Relaxed structures from a DFT study of the Si vacancy at the C core of the basal 90° Shockley partial in SiC (P63mc)

They can include metastable forms and reference structures, such as a clean host or a free molecule. Learned potentials proposed many of the starting structures, and made any amorphous part.

The defect in the dipole's cell (C448Si447), relaxed in r2SCAN:
895
Lattice="19.5527 -20.1928 -1.5565 17.7566 20.1928 1.5522 0 0 12.3107" pbc="T T T"
C 8.896 -5.496 -0.07
C 5.531 -2.889 -0.063
C 17.576 -17.967 -0.021
Si 19.365 -17.342 -0.016
C 19.449 -15.449 -0.013
Si 15.934 -14.798 -0.015
Si 21.236 -14.821 -0.011
C 15.966 -12.909 -0.014
C 21.279 -12.919 -0.011
Si 14.202 -12.28 -0.015
Si 19.508 -12.288 -0.012
Si 24.848 -12.308 -0.012
C 14.203 -10.408 -0.016
C 19.518 -10.396 -0.013
C 24.863 -10.398 -0.01
Si 12.428 -9.797 -0.017
Si 17.74 -9.768 -0.014
Si 23.082 -9.755 -0.011
Si 28.43 -9.765 -0.009
C 12.415 -7.926 -0.021
C 17.721 -7.876 -0.014
C 23.075 -7.844 -0.01
C 28.442 -7.835 -0.006
Si 8.887 -7.348 -0.042
Si 14.173 -7.289 -0.016
Si 19.489 -7.242 -0.012
Si 24.857 -7.199 -0.007
Si 30.236 -7.21 -0.016
C 14.135 -5.412 -0.012
C 19.436 -5.352 -0.011
C 24.829 -5.286 -0.004
C 30.264 -5.292 -0.022
Si 10.644 -4.873 -0.027
Si 5.43 -4.786 -0.044
Si 15.877 -4.753 -0.01
Si 21.2 -4.706 -0.011
Si 32.086 -4.693 -0.015
Si 26.619 -4.62 0.03
C 10.641 -3.028 -0.017
C 15.775 -2.862 -0.002
C 21.083 -2.811 -0.014
C 32.169 -2.787 -0.022
Si 13.992 -2.259 0
Si 3.822 -2.223 -0.019
Si 19.262 -2.199 -0.01
Si 24.638 -2.116 0.01
Si 30.378 -2.111 -0.033
C 13.764 -0.375 0.016
C 4.111 -0.332 0.024
C 19.044 -0.314 -0.008
C 36.023 -0.304 -0.017
Si 11.965 0.218 0.045
C 26.562 -2.685 0.089
Si 6.004 0.271 0.074
Si 27.164 0.536 0.369
Si 9.39 0.237 1.167
Si 8.038 -4.858 1.447
C 8.082 -3.008 1.351
Si 25.071 0.535 1.402
C 20.227 -17.979 1.524
Si 22.031 -17.359 1.528
C 22.113 -15.463 1.528
C 16.802 -15.435 1.523
Si 18.579 -14.81 1.524
Si 23.912 -14.845 1.528
C 13.321 -12.886 1.524
C 18.619 -12.914 1.525
C 23.949 -12.936 1.528
Si 16.853 -12.284 1.524
Si 22.174 -12.293 1.528
C 11.546 -10.414 1.522
C 16.858 -10.402 1.524
C 22.188 -10.393 1.528
C 27.536 -10.415 1.53
Si 9.771 -9.806 1.518
Si 15.083 -9.782 1.522
Si 20.406 -9.762 1.527
Si 25.759 -9.756 1.529
C 9.765 -7.941 1.504
C 15.065 -7.9 1.52
C 20.39 -7.862 1.528
C 25.762 -7.833 1.531
Si 11.531 -7.325 1.517
Si 16.825 -7.261 1.525
Si 22.166 -7.226 1.529
Si 27.549 -7.191 1.537
C 11.511 -5.463 1.517
C 6.265 -5.439 1.5
C 16.776 -5.376 1.527
C 22.118 -5.331 1.53
C 27.558 -5.27 1.546
Si 13.245 -4.792 1.523
Si 18.528 -4.728 1.528
Si 23.891 -4.676 1.533
Si 29.387 -4.659 1.531
C 2.913 -2.86 1.516
C 13.168 -2.903 1.534
C 18.413 -2.835 1.53
C 23.772 -2.781 1.534
C 29.457 -2.762 1.53
Si 6.382 -2.341 1.503
Si 11.396 -2.313 1.518
Si 16.612 -2.22 1.535
Si 21.933 -2.175 1.531
Si 33.124 -2.176 1.52
C 1.367 -0.314 1.529
C 16.383 -0.335 1.549
C 21.68 -0.293 1.528
C 33.365 -0.283 1.493
Si 3.18 0.308 1.536
Si 19.878 0.327 1.538
Si 35.167 0.334 1.513
Si 29.925 0.391 1.519
C 8.957 2.113 1.456
C 3.349 2.199 1.544
C 19.711 2.22 1.541
C 24.902 2.387 1.549
Si 5.171 2.805 1.549
Si 10.744 2.758 1.534
Si 16.14 2.818 1.546
Si 21.456 2.865 1.538
Si 31.854 2.89 1.539
C 5.239 4.703 1.545
C 10.679 4.657 1.544
C 16.056 4.709 1.544
C 21.385 4.751 1.543
C 31.916 4.776 1.539
Si 7.048 5.304 1.531
Si 12.46 5.31 1.547
Si 17.827 5.354 1.542
Si 23.138 5.406 1.548
Si 28.419 5.456 1.544
C 7.072 7.226 1.541
C 12.437 7.221 1.545
C 17.791 7.25 1.541
C 23.112 7.286 1.543
C 28.42 7.32 1.538
Si 10.648 7.847 1.545
Si 16.006 7.866 1.543
Si 21.336 7.891 1.54
Si 26.645 7.917 1.544
C 10.654 9.766 1.546
C 16.005 9.762 1.542
C 21.328 9.771 1.537
C 26.641 9.779 1.533
Si 14.227 10.397 1.544
Si 19.558 10.401 1.539
Si 24.866 10.39 1.533
C 14.254 12.305 1.545
C 19.579 12.294 1.538
C 24.868 12.261 1.525
Si 16.045 12.928 1.542
Si 21.355 12.911 1.533
C 16.105 14.824 1.542
C 21.408 14.797 1.528
Si 17.904 15.453 1.538
C 18.021 17.35 1.54
Si 16.269 17.994 1.541
Si 27.661 -2.095 1.605
C 11.131 -0.429 1.562
Si 14.565 0.279 1.569
C 14.37 2.171 1.553
C 30.078 2.285 1.554
Si 26.655 2.99 1.599
C 26.657 4.846 1.57
C 6.74 -0.503 1.711
C 28.154 -0.241 1.733
C 8.235 -0.505 2.399
Si 8.816 -2.331 2.903
Si 8.883 -7.335 3.037
C 8.882 -5.475 3.01
Si 10.622 -4.835 3.037
C 10.581 -2.948 3.042
Si 24.679 -2.12 3.042
C 30.821 -0.251 3.01
C 24.401 -0.237 2.999
Si 22.543 0.36 3.047
Si 32.566 0.357 3.046
Si 7.931 2.72 3.013
C 17.573 -17.967 3.059
Si 19.363 -17.343 3.062
C 19.448 -15.449 3.064
Si 15.945 -14.785 3.063
Si 21.235 -14.821 3.065
C 15.973 -12.901 3.064
C 21.278 -12.92 3.066
Si 14.204 -12.281 3.064
Si 19.507 -12.289 3.065
Si 24.853 -12.316 3.066
C 14.204 -10.409 3.062
C 19.518 -10.397 3.066
C 24.866 -10.402 3.068
Si 12.43 -9.799 3.058
Si 17.74 -9.77 3.064
Si 23.083 -9.757 3.067
Si 28.43 -9.767 3.071
C 12.418 -7.93 3.051
C 17.72 -7.877 3.064
C 23.076 -7.846 3.068
C 28.442 -7.836 3.076
Si 14.176 -7.292 3.056
Si 19.488 -7.243 3.066
Si 24.859 -7.201 3.069
Si 30.236 -7.211 3.077
C 14.139 -5.417 3.054
C 19.434 -5.353 3.068
C 24.831 -5.29 3.069
C 30.266 -5.293 3.082
Si 5.419 -4.805 3.051
Si 15.878 -4.752 3.064
Si 21.198 -4.708 3.069
Si 32.093 -4.701 3.071
Si 26.622 -4.622 3.075
C 5.509 -2.927 3.053
C 15.776 -2.859 3.069
C 21.075 -2.816 3.069
C 32.189 -2.805 3.073
C 26.57 -2.689 3.076
Si 13.988 -2.257 3.072
Si 3.797 -2.24 3.063
Si 19.257 -2.2 3.072
Si 30.416 -2.115 3.066
C 13.702 -0.375 3.116
C 3.976 -0.342 3.089
C 19.028 -0.317 3.072
C 36.009 -0.303 3.062
Si 5.764 0.246 3.114
Si 11.846 0.207 3.14
Si 0.512 0.322 3.075
Si 17.223 0.307 3.086
C 6.06 2.137 3.07
C 11.65 2.109 3.097
C 17.051 2.2 3.086
C 22.344 2.248 3.079
C 32.707 2.252 3.071
C 27.52 2.375 3.145
Si 13.438 2.775 3.096
Si 18.809 2.841 3.08
Si 24.061 2.93 3.098
Si 34.482 2.868 3.071
Si 29.271 2.996 3.089
C 7.947 4.636 3.053
C 13.365 4.674 3.087
C 18.728 4.729 3.081
C 24.021 4.802 3.097
C 29.294 4.848 3.079
Si 9.751 5.271 3.081
Si 15.145 5.329 3.085
Si 20.489 5.374 3.08
Si 25.775 5.446 3.103
Si 31.064 5.433 3.078
C 9.752 7.2 3.084
C 15.114 7.234 3.083
C 20.456 7.265 3.079
C 25.764 7.313 3.087
Si 7.973 7.854 3.084
Si 13.326 7.853 3.086
Si 18.676 7.878 3.08
Si 23.989 7.908 3.081
Si 29.305 7.915 3.078
C 13.329 9.761 3.085
C 18.671 9.767 3.078
C 23.982 9.776 3.073
Si 11.55 10.412 3.086
Si 16.897 10.397 3.081
Si 22.21 10.398 3.075
C 11.57 12.338 3.086
C 16.923 12.297 3.08
C 22.221 12.28 3.071
Si 13.369 12.946 3.083
Si 18.705 12.922 3.077
Si 23.994 12.882 3.063
C 13.418 14.848 3.081
C 18.766 14.813 3.076
Si 20.554 15.437 3.07
Si 15.23 15.465 3.08
C 15.339 17.364 3.079
Si 18.93 17.983 3.077
Si 27.872 0.562 3.44
Si 8.328 0.213 4.199
Si 8.029 -4.858 4.547
C 8.064 -3.002 4.491
Si 29.969 0.536 4.468
C 20.227 -17.978 4.601
Si 22.03 -17.356 4.605
C 22.112 -15.462 4.603
C 16.8 -15.437 4.602
Si 18.579 -14.811 4.604
Si 23.911 -14.845 4.602
C 13.317 -12.893 4.603
C 18.619 -12.915 4.604
C 23.948 -12.937 4.603
Si 16.853 -12.284 4.604
Si 22.174 -12.294 4.604
C 11.546 -10.413 4.597
C 16.858 -10.401 4.603
C 22.189 -10.394 4.605
C 27.536 -10.419 4.607
Si 9.77 -9.806 4.593
Si 15.083 -9.78 4.6
Si 20.407 -9.761 4.604
Si 25.759 -9.758 4.607
C 9.765 -7.94 4.578
C 15.063 -7.898 4.598
C 20.392 -7.861 4.605
C 25.761 -7.833 4.609
Si 11.531 -7.328 4.581
Si 16.823 -7.26 4.602
Si 22.169 -7.223 4.606
Si 27.545 -7.182 4.615
C 11.516 -5.466 4.57
C 6.264 -5.448 4.588
C 16.772 -5.375 4.605
C 22.124 -5.326 4.607
C 27.536 -5.246 4.625
Si 13.261 -4.816 4.594
Si 18.524 -4.728 4.607
Si 23.902 -4.669 4.606
Si 29.341 -4.608 4.607
C 2.908 -2.859 4.608
C 13.21 -2.943 4.599
C 18.405 -2.835 4.61
C 23.806 -2.766 4.597
C 29.339 -2.633 4.602
Si 11.456 -2.405 4.6
Si 6.39 -2.286 4.591
Si 16.603 -2.221 4.614
Si 21.944 -2.172 4.601
Si 33.136 -2.177 4.603
C 1.358 -0.314 4.624
C 16.373 -0.337 4.627
C 21.682 -0.293 4.578
C 33.367 -0.285 4.601
Si 3.168 0.305 4.642
Si 14.546 0.275 4.648
Si 19.877 0.327 4.6
Si 35.167 0.334 4.609
Si 25.111 0.387 4.597
C 8.781 2.055 4.559
C 3.355 2.195 4.624
C 14.366 2.168 4.635
C 19.707 2.219 4.616
C 24.95 2.285 4.629
C 30.136 2.388 4.617
Si 10.66 2.663 4.619
Si 5.185 2.792 4.624
Si 16.136 2.815 4.627
Si 21.45 2.866 4.615
Si 31.887 2.933 4.613
C 10.64 4.601 4.623
C 5.245 4.691 4.621
C 16.054 4.706 4.623
C 21.383 4.752 4.619
C 26.655 4.833 4.645
C 31.935 4.805 4.614
Si 7.059 5.273 4.619
Si 12.436 5.281 4.624
Si 17.825 5.352 4.621
Si 23.131 5.419 4.624
Si 28.419 5.445 4.627
C 7.077 7.207 4.622
C 12.426 7.203 4.622
C 17.791 7.249 4.62
C 23.109 7.294 4.62
C 28.42 7.314 4.619
Si 10.645 7.841 4.625
Si 16.004 7.864 4.622
Si 21.333 7.894 4.618
Si 26.646 7.916 4.622
C 10.654 9.763 4.625
C 16.004 9.761 4.621
C 21.326 9.772 4.615
C 26.641 9.778 4.611
Si 14.227 10.398 4.623
Si 19.556 10.399 4.617
Si 24.866 10.391 4.611
C 14.253 12.307 4.622
C 19.575 12.291 4.616
C 24.867 12.264 4.603
Si 16.044 12.929 4.62
Si 21.351 12.906 4.612
C 16.104 14.824 4.619
C 21.398 14.788 4.609
Si 17.903 15.453 4.616
C 18.02 17.352 4.618
Si 16.265 17.994 4.619
Si 27.378 -2.065 4.671
C 11.059 -0.574 4.722
C 6.602 -0.396 4.651
Si 26.661 2.972 4.672
C 26.888 -0.233 4.795
C 9.599 -0.737 5.064
Si 9.033 -2.353 5.936
C 17.577 -17.966 6.136
Si 19.366 -17.342 6.141
C 19.45 -15.449 6.142
Si 15.934 -14.798 6.14
Si 21.237 -14.821 6.144
C 15.966 -12.908 6.141
C 21.279 -12.919 6.144
Si 14.202 -12.28 6.14
Si 19.508 -12.288 6.142
Si 24.85 -12.313 6.143
C 14.203 -10.407 6.139
C 19.518 -10.397 6.143
C 24.864 -10.401 6.145
Si 12.428 -9.797 6.135
Si 17.74 -9.768 6.142
Si 23.082 -9.756 6.144
Si 28.431 -9.768 6.145
C 12.414 -7.926 6.127
C 17.72 -7.876 6.142
C 23.075 -7.845 6.146
C 28.442 -7.837 6.148
Si 8.885 -7.344 6.116
Si 14.173 -7.293 6.138
Si 19.488 -7.242 6.144
Si 24.858 -7.199 6.147
Si 30.236 -7.211 6.139
C 8.897 -5.488 6.088
C 14.135 -5.419 6.141
C 19.435 -5.352 6.145
C 30.264 -5.292 6.133
Si 10.659 -4.896 6.125
Si 5.429 -4.783 6.127
Si 15.874 -4.753 6.145
Si 21.199 -4.706 6.145
Si 32.086 -4.693 6.14
C 10.686 -3.072 6.129
C 5.525 -2.891 6.135
C 21.08 -2.811 6.142
C 32.169 -2.787 6.134
Si 19.258 -2.199 6.147
Si 30.378 -2.111 6.123
C 24.226 -0.261 6.101
C 36.021 -0.304 6.144
C 30.644 -0.219 6.075
Si 22.48 0.351 6.127
Si 32.5 0.368 6.119
C 22.336 2.247 6.149
C 32.696 2.253 6.15
Si 23.993 12.878 6.145
C 24.829 -5.287 6.151
Si 26.619 -4.62 6.185
C 15.768 -2.861 6.153
C 26.563 -2.685 6.245
Si 13.978 -2.263 6.156
Si 3.809 -2.224 6.151
Si 24.638 -2.116 6.165
C 13.695 -0.381 6.189
C 4.039 -0.334 6.188
C 19.039 -0.314 6.15
Si 0.51 0.323 6.16
Si 5.89 0.265 6.217
Si 17.218 0.306 6.164
C 6.056 2.146 6.176
C 11.619 2.083 6.172
C 17.05 2.198 6.164
C 27.508 2.353 6.224
Si 7.915 2.641 6.172
Si 13.416 2.763 6.168
Si 18.809 2.838 6.158
Si 24.056 2.935 6.152
Si 29.262 2.944 6.171
Si 34.478 2.865 6.152
C 7.95 4.594 6.167
C 13.353 4.662 6.164
C 18.728 4.727 6.159
C 24.019 4.804 6.156
C 29.287 4.817 6.164
Si 9.743 5.248 6.165
Si 15.137 5.323 6.161
Si 20.489 5.373 6.159
Si 25.775 5.443 6.177
Si 31.058 5.422 6.155
C 9.75 7.188 6.163
C 15.111 7.228 6.16
C 20.456 7.264 6.158
C 25.763 7.311 6.163
Si 13.321 7.844 6.162
Si 7.974 7.851 6.16
Si 18.675 7.877 6.159
Si 23.989 7.907 6.159
Si 29.305 7.917 6.155
C 13.329 9.754 6.161
C 18.671 9.766 6.157
C 23.982 9.776 6.152
Si 11.552 10.405 6.163
Si 16.896 10.397 6.159
Si 22.21 10.397 6.153
C 11.575 12.325 6.164
C 16.922 12.297 6.159
C 22.221 12.278 6.15
Si 13.371 12.943 6.163
Si 18.705 12.922 6.156
C 13.424 14.844 6.164
C 18.764 14.813 6.156
Si 20.552 15.438 6.152
Si 15.233 15.464 6.16
C 15.346 17.363 6.161
Si 18.925 17.983 6.163
Si 11.829 0.188 6.254
Si 27.164 0.536 6.524
C 8.14 -2.947 7.527
Si 8.059 -4.838 7.61
Si 25.071 0.535 7.557
C 20.228 -17.977 7.683
Si 22.032 -17.356 7.688
C 22.112 -15.461 7.685
C 16.802 -15.435 7.678
Si 18.579 -14.809 7.679
Si 23.91 -14.844 7.685
C 13.321 -12.886 7.679
C 18.619 -12.913 7.68
C 23.948 -12.935 7.684
Si 16.853 -12.284 7.679
Si 22.173 -12.293 7.683
C 11.547 -10.414 7.677
C 16.858 -10.401 7.679
C 22.188 -10.393 7.683
C 27.537 -10.414 7.684
Si 9.771 -9.808 7.673
Si 15.082 -9.782 7.679
Si 20.406 -9.762 7.682
Si 25.758 -9.756 7.684
C 9.766 -7.944 7.659
C 15.063 -7.9 7.677
C 20.39 -7.862 7.683
C 25.762 -7.833 7.686
Si 11.535 -7.339 7.672
Si 16.823 -7.26 7.681
Si 22.166 -7.225 7.684
Si 27.549 -7.191 7.691
C 11.52 -5.485 7.672
C 6.284 -5.421 7.661
C 16.772 -5.375 7.683
C 22.117 -5.331 7.685
C 27.558 -5.27 7.701
Si 13.249 -4.801 7.679
Si 18.524 -4.728 7.684
Si 23.891 -4.676 7.687
Si 29.387 -4.659 7.686
C 2.915 -2.855 7.687
C 13.174 -2.916 7.692
C 18.406 -2.835 7.686
C 23.772 -2.781 7.689
C 29.457 -2.761 7.685
Si 6.443 -2.26 7.657
Si 11.398 -2.343 7.681
Si 16.601 -2.22 7.693
Si 21.933 -2.175 7.686
Si 33.124 -2.176 7.677
C 1.367 -0.312 7.702
C 16.361 -0.337 7.706
C 21.682 -0.292 7.683
C 33.365 -0.283 7.651
Si 3.181 0.311 7.712
Si 14.524 0.269 7.728
Si 19.88 0.327 7.692
Si 35.167 0.335 7.673
Si 29.925 0.392 7.675
C 3.345 2.201 7.702
C 14.354 2.163 7.709
C 19.712 2.22 7.695
C 30.079 2.286 7.709
C 24.903 2.387 7.704
Si 10.667 2.66 7.723
Si 5.162 2.809 7.701
Si 16.129 2.811 7.701
Si 21.457 2.865 7.693
Si 31.854 2.891 7.694
C 10.644 4.598 7.707
C 5.237 4.704 7.699
C 16.049 4.703 7.7
C 21.386 4.751 7.698
C 26.657 4.846 7.725
C 31.916 4.777 7.694
Si 7.049 5.29 7.692
Si 12.434 5.277 7.704
Si 17.822 5.351 7.697
Si 23.138 5.406 7.703
Si 28.419 5.456 7.699
C 7.073 7.217 7.697
C 12.426 7.2 7.701
C 17.788 7.248 7.697
C 23.113 7.286 7.698
C 28.42 7.321 7.693
Si 10.644 7.838 7.701
Si 16.002 7.862 7.699
Si 21.336 7.892 7.696
Si 26.646 7.917 7.698
C 10.653 9.761 7.701
C 16.004 9.759 7.698
C 21.329 9.772 7.694
C 26.641 9.779 7.688
Si 14.226 10.394 7.7
Si 19.558 10.401 7.695
Si 24.866 10.391 7.69
C 14.254 12.303 7.701
C 19.579 12.294 7.694
C 24.869 12.262 7.683
Si 16.044 12.928 7.698
Si 21.356 12.912 7.69
C 16.105 14.823 7.699
C 21.407 14.798 7.689
Si 17.903 15.453 7.697
C 18.02 17.35 7.702
Si 16.267 17.994 7.701
Si 27.661 -2.095 7.76
C 10.987 -0.507 7.774
C 6.789 -0.395 7.758
C 8.84 1.986 7.759
Si 26.655 2.99 7.754
C 28.154 -0.241 7.888
Si 8.703 0.066 8.354
Si 8.941 -2.397 9.094
C 17.572 -17.965 9.215
Si 19.362 -17.34 9.219
C 19.447 -15.447 9.219
Si 15.945 -14.785 9.218
Si 21.234 -14.819 9.222
C 15.973 -12.9 9.219
C 21.277 -12.918 9.221
Si 14.204 -12.282 9.22
Si 19.506 -12.288 9.22
Si 24.848 -12.307 9.222
C 14.205 -10.41 9.218
C 19.517 -10.396 9.221
C 24.863 -10.397 9.223
Si 12.431 -9.801 9.216
Si 17.739 -9.769 9.219
Si 23.081 -9.754 9.222
Si 28.43 -9.765 9.225
C 12.419 -7.933 9.211
C 17.719 -7.877 9.22
C 23.075 -7.844 9.223
C 28.442 -7.835 9.231
Si 8.887 -7.339 9.192
Si 14.174 -7.291 9.215
Si 19.487 -7.243 9.221
Si 24.858 -7.2 9.224
Si 30.236 -7.21 9.231
C 8.895 -5.476 9.167
C 14.135 -5.414 9.218
C 19.433 -5.353 9.223
C 24.831 -5.29 9.224
C 30.266 -5.293 9.238
Si 10.65 -4.873 9.205
Si 5.441 -4.772 9.204
Si 15.874 -4.751 9.223
Si 21.197 -4.708 9.223
Si 32.092 -4.7 9.226
Si 26.622 -4.622 9.23
C 10.646 -3.011 9.221
C 5.556 -2.874 9.202
C 15.766 -2.859 9.23
C 21.075 -2.816 9.223
C 32.188 -2.805 9.229
C 26.571 -2.689 9.231
Si 13.973 -2.258 9.235
Si 3.828 -2.222 9.219
Si 19.256 -2.2 9.226
Si 24.679 -2.12 9.197
Si 30.416 -2.115 9.221
C 19.03 -0.316 9.223
C 30.82 -0.251 9.165
C 36.011 -0.302 9.223
C 24.402 -0.237 9.153
Si 0.515 0.324 9.239
Si 17.224 0.307 9.233
Si 22.544 0.36 9.201
Si 32.565 0.358 9.202
C 6.039 2.175 9.236
C 17.053 2.2 9.235
C 22.344 2.248 9.234
C 32.707 2.252 9.227
Si 7.879 2.734 9.232
Si 18.81 2.841 9.232
Si 34.482 2.869 9.226
Si 29.271 2.996 9.244
C 7.936 4.643 9.238
C 13.353 4.659 9.243
C 18.728 4.729 9.234
C 29.294 4.849 9.234
Si 9.74 5.257 9.24
Si 15.136 5.322 9.239
Si 20.489 5.375 9.235
Si 31.065 5.433 9.233
C 9.75 7.192 9.241
C 15.109 7.228 9.238
C 20.456 7.265 9.234
C 25.764 7.313 9.242
Si 13.319 7.843 9.239
Si 7.972 7.856 9.237
Si 18.676 7.879 9.235
Si 23.989 7.908 9.236
Si 29.306 7.916 9.233
C 13.326 9.755 9.239
C 18.671 9.768 9.234
C 23.983 9.776 9.229
Si 11.55 10.41 9.239
Si 16.897 10.398 9.236
Si 22.213 10.402 9.231
C 11.569 12.337 9.241
C 16.925 12.298 9.236
C 22.228 12.287 9.228
Si 13.368 12.946 9.238
Si 18.707 12.924 9.233
Si 24.002 12.891 9.221
C 13.417 14.848 9.237
C 18.768 14.815 9.234
Si 20.556 15.443 9.23
Si 15.229 15.466 9.237
C 15.337 17.365 9.237
Si 18.931 17.985 9.242
C 13.659 -0.382 9.28
C 4.059 -0.328 9.251
Si 11.748 0.181 9.322
Si 5.886 0.294 9.26
C 11.63 2.08 9.26
C 27.52 2.375 9.3
Si 13.421 2.758 9.251
Si 24.062 2.93 9.253
C 24.022 4.803 9.253
Si 25.775 5.445 9.259
Si 27.872 0.562 9.595
C 8.105 -2.993 10.636
C 8.419 0.315 10.605
Si 29.968 0.537 10.623
Si 9.771 -9.808 10.749
C 9.767 -7.944 10.733
Si 11.534 -7.333 10.746
C 11.519 -5.473 10.746
C 6.276 -5.44 10.735
Si 8.042 -4.861 10.703
Si 6.461 -2.226 10.73
C 21.683 -0.293 10.731
C 8.715 1.949 10.738
C 20.227 -17.976 10.755
Si 22.029 -17.354 10.762
C 22.111 -15.459 10.76
C 16.799 -15.437 10.757
Si 18.578 -14.81 10.759
Si 23.908 -14.841 10.762
C 13.318 -12.893 10.758
C 18.619 -12.914 10.76
C 23.946 -12.932 10.761
Si 16.853 -12.284 10.759
Si 22.172 -12.292 10.761
C 11.547 -10.414 10.755
C 16.858 -10.401 10.759
C 22.188 -10.392 10.761
C 27.536 -10.411 10.762
Si 15.083 -9.78 10.757
Si 20.406 -9.76 10.76
Si 25.758 -9.754 10.762
C 15.063 -7.897 10.756
C 20.392 -7.86 10.76
C 25.76 -7.83 10.764
Si 16.824 -7.26 10.758
Si 22.169 -7.222 10.761
Si 27.544 -7.181 10.77
C 16.772 -5.375 10.761
C 22.124 -5.325 10.762
C 27.536 -5.246 10.78
Si 13.253 -4.803 10.758
Si 18.525 -4.728 10.762
Si 23.902 -4.669 10.761
Si 29.341 -4.608 10.763
C 2.919 -2.85 10.753
C 13.186 -2.921 10.772
C 18.407 -2.835 10.765
C 23.806 -2.766 10.752
C 29.339 -2.633 10.757
Si 11.423 -2.358 10.78
Si 16.606 -2.221 10.767
Si 21.945 -2.172 10.755
Si 33.134 -2.177 10.758
Si 27.378 -2.065 10.827
C 1.387 -0.311 10.778
C 6.861 -0.277 10.787
C 16.384 -0.336 10.771
C 33.365 -0.284 10.756
Si 3.216 0.311 10.795
Si 14.566 0.277 10.782
Si 19.879 0.327 10.752
Si 35.165 0.336 10.764
Si 25.111 0.387 10.752
C 3.359 2.2 10.787
C 14.378 2.169 10.779
C 19.708 2.22 10.769
C 24.949 2.285 10.785
C 30.136 2.388 10.773
Si 10.649 2.632 10.781
Si 5.181 2.801 10.794
Si 16.144 2.817 10.775
Si 21.451 2.866 10.77
Si 31.887 2.933 10.768
Si 26.661 2.972 10.828
C 10.626 4.585 10.782
C 5.241 4.701 10.784
C 16.057 4.707 10.776
C 21.383 4.752 10.773
C 26.655 4.833 10.801
C 31.935 4.805 10.77
Si 7.047 5.307 10.776
Si 12.431 5.272 10.78
Si 17.827 5.354 10.774
Si 23.132 5.419 10.779
Si 28.419 5.445 10.782
C 7.071 7.228 10.777
C 12.423 7.198 10.779
C 17.791 7.25 10.774
C 23.109 7.294 10.775
C 28.42 7.314 10.774
Si 10.644 7.844 10.777
Si 16.005 7.865 10.774
Si 21.334 7.895 10.773
Si 26.646 7.915 10.777
C 10.654 9.765 10.778
C 16.004 9.762 10.774
C 21.328 9.775 10.769
C 26.641 9.776 10.766
Si 14.227 10.398 10.775
Si 19.559 10.403 10.772
Si 24.867 10.391 10.766
C 14.254 12.307 10.776
C 19.582 12.297 10.771
C 24.871 12.264 10.758
Si 16.044 12.929 10.774
Si 21.359 12.916 10.767
C 16.104 14.825 10.774
C 21.416 14.804 10.765
Si 17.903 15.455 10.773
C 18.018 17.353 10.777
Si 16.264 17.995 10.777
C 10.971 -0.518 10.96
C 26.888 -0.233 10.951
C 9.411 -0.429 11.564
Si 8.969 -2.33 12.112
C 30.643 -0.219 12.23
C 24.225 -0.261 12.257
Si 0.514 0.325 12.306
Si 17.228 0.308 12.313
Si 22.479 0.351 12.282
Si 32.498 0.368 12.274
C 11.675 2.11 12.313
C 6.084 2.161 12.348
C 17.054 2.2 12.316
C 22.335 2.247 12.305
C 32.695 2.254 12.305
Si 7.929 2.715 12.295
Si 13.451 2.784 12.313
Si 18.812 2.839 12.312
Si 24.056 2.935 12.307
Si 29.262 2.944 12.327
Si 34.477 2.866 12.307
C 7.947 4.641 12.302
C 13.368 4.678 12.317
C 18.73 4.728 12.313
C 24.019 4.804 12.311
C 29.287 4.817 12.32
Si 9.746 5.272 12.315
Si 15.147 5.332 12.313
Si 20.49 5.374 12.313
Si 25.774 5.443 12.332
Si 31.058 5.421 12.311
C 9.751 7.202 12.316
C 15.115 7.234 12.314
C 20.457 7.265 12.312
C 25.763 7.311 12.318
Si 7.973 7.862 12.315
Si 13.326 7.85 12.313
Si 18.677 7.879 12.312
Si 23.989 7.907 12.314
Si 29.306 7.917 12.311
C 13.33 9.758 12.314
C 18.672 9.768 12.311
C 23.982 9.776 12.306
Si 11.552 10.408 12.317
Si 16.897 10.398 12.313
Si 22.212 10.399 12.308
C 11.575 12.327 12.319
C 16.924 12.299 12.313
C 22.225 12.282 12.305
Si 13.371 12.944 12.317
Si 18.707 12.924 12.31
Si 23.998 12.881 12.297
C 13.423 14.844 12.319
C 18.769 14.816 12.309
Si 20.557 15.445 12.304
Si 15.232 15.465 12.315
C 15.344 17.363 12.316
Si 18.935 17.986 12.314
C 27.508 2.353 12.379
